Relaxed point defects in InAl2As3 (I-4m2)

Each is one defect in a periodic cell, named by the atoms that it adds and removes. Nearby atoms may have rearranged, and its site needn't be the most stable one. Unless it was free, the lattice is the bulk crystal's, which may come from another functional.

One interstitial H atom (Al4As6HIn2, net moment 0.9 μB), relaxed in r2SCAN+rVV10 with the lattice free:
13
Lattice="4.1269 4.0677 -0.0254 4.1503 -4.0917 0.0246 2.0756 -1.9927 -8.7161" pbc="T T T"
As 6.287 -4.016 -7.087
H 8.418 -1.43 -7.088
As 6.151 0.056 -7.089
Al 8.277 -0.166 -5.832
Al 4.143 -0.032 -5.687
As 4.145 -2.135 -4.377
As 4.126 1.999 -4.295
Al 6.184 -2.104 -2.954
Al 6.226 1.976 -2.993
As 2.068 -0.051 -1.601
As 6.203 -0.048 -1.604
In 4.139 0.025 -0.007
In 8.27 -0.024 -0.004
